Relaxed crystal structures

ZnGa3ON3 (P1), relaxed in HSE06:
{"group": "P1", "cell": {"a": 6.405, "b": 6.405, "c": 10.39, "alpha": 90.03, "beta": 90.06, "gamma": 119.99}, "sites": [["Zn", "1a", 0, 0, 0], ["Zn", "1a", 0.161, 0.8238, 0.247], ["Zn", "1a", 0.4904, 0.4958, 0.4989], ["Zn", "1a", 0.6614, 0.8383, 0.7503], ["Ga", "1a", 0.1499, 0.324, 0.7562], ["Ga", "1a", 0.1569, 0.3375, 0.256], ["Ga", "1a", 0.1584, 0.8305, 0.7545], ["Ga", "1a", 0.4836, 0.9972, 0.0058], ["Ga", "1a", 0.4832, 0.487, 0.0049], ["Ga", "1a", 0.5016, 0.0034, 0.5061], ["Ga", "1a", 0.6485, 0.8283, 0.2565], ["Ga", "1a", 0.6579, 0.3231, 0.7545], ["Ga", "1a", 0.6589, 0.3283, 0.2544], ["Ga", "1a", 0.9832, 0.484, 0.5044], ["Ga", "1a", 0.9853, 0.0026, 0.5066], ["Ga", "1a", 0.9918, 0.4964, 0.0044], ["O", "1a", 0.1556, 0.8286, 0.4511], ["O", "1a", 0.4846, 0.4839, 0.7022], ["O", "1a", 0.6438, 0.8212, 0.9505], ["O", "1a", 0.9831, 1.0013, 0.2002], ["N", "1a", 0.1492, 0.3257, 0.4407], ["N", "1a", 0.1607, 0.3385, 0.9406], ["N", "1a", 0.1607, 0.8228, 0.9411], ["N", "1a", 0.4844, 0.9998, 0.6904], ["N", "1a", 0.49, 0.4958, 0.1922], ["N", "1a", 0.4998, 0.0016, 0.1902], ["N", "1a", 0.6566, 0.3294, 0.9413], ["N", "1a", 0.6602, 0.3259, 0.4407], ["N", "1a", 0.6608, 0.8375, 0.4415], ["N", "1a", 0.9839, 0.4861, 0.1903], ["N", "1a", 0.9897, 0.496, 0.6912], ["N", "1a", 1.0005, 1, 0.6913]]}

ZnGa2GeN4 (I-42m), relaxed in HSE06:
{"group": "I-42m", "cell": {"a": 4.525, "c": 8.866}, "sites": [["Zn", "2a", 0, 0, 0], ["Ga", "4d", 0, 0.5, 0.25], ["Ge", "2b", 0, 0, 0.5], ["N", "8i", 0.2333, 0.2333, 0.3747]]}

ZnGa2GeN4 (Pmn21), relaxed in HSE06:
{"group": "Pmn2_1", "cell": {"a": 6.402, "b": 5.483, "c": 5.18}, "sites": [["Zn", "2a", 0, 0.1639, 0], ["Ga", "4b", 0.2493, 0.3319, 0.4989], ["Ge", "2a", 0, 0.8277, 0.4984], ["N", "2a", 0, 0.1517, 0.6037], ["N", "2a", 0, 0.8142, 0.1392], ["N", "4b", 0.2341, 0.6662, 0.6228]]}

MgCd2ZnTe4 (I-4), relaxed in HSE06:
{"group": "I-4", "cell": {"a": 6.44, "c": 12.871}, "sites": [["Mg", "2a", 0, 0, 0], ["Cd", "2b", 0, 0, 0.5], ["Cd", "2c", 0, 0.5, 0.25], ["Zn", "2d", 0, 0.5, 0.75], ["Te", "8g", 0.2354, 0.2583, 0.8716]]}

ZnGa2GeN4 (P1), relaxed in HSE06:
{"group": "P1", "cell": {"a": 6.385, "b": 5.51, "c": 5.178, "alpha": 90, "beta": 90.02, "gamma": 89.93}, "sites": [["Zn", "1a", 0, 0.164, 0], ["Zn", "1a", 0.2461, 0.3309, 0.5], ["Ga", "1a", 0.4963, 0.8391, 0.5066], ["Ga", "1a", 0.7493, 0.3266, 0.5011], ["Ga", "1a", 0.2477, 0.6647, 1.0036], ["Ga", "1a", 0.748, 0.6657, 1.0064], ["Ge", "1a", -0.0019, 0.8346, 0.5024], ["Ge", "1a", 0.4974, 0.1734, 1.0006], ["N", "1a", -0.0109, 0.1493, 0.61], ["N", "1a", 0.4987, 0.8489, 0.1245], ["N", "1a", -0.0028, 0.813, 0.1432], ["N", "1a", 0.5074, 0.1641, 0.642], ["N", "1a", 0.2406, 0.6854, 0.6271], ["N", "1a", 0.7547, 0.6669, 0.6241], ["N", "1a", 0.2639, 0.3339, 0.1101], ["N", "1a", 0.7316, 0.3344, 0.1256]]}
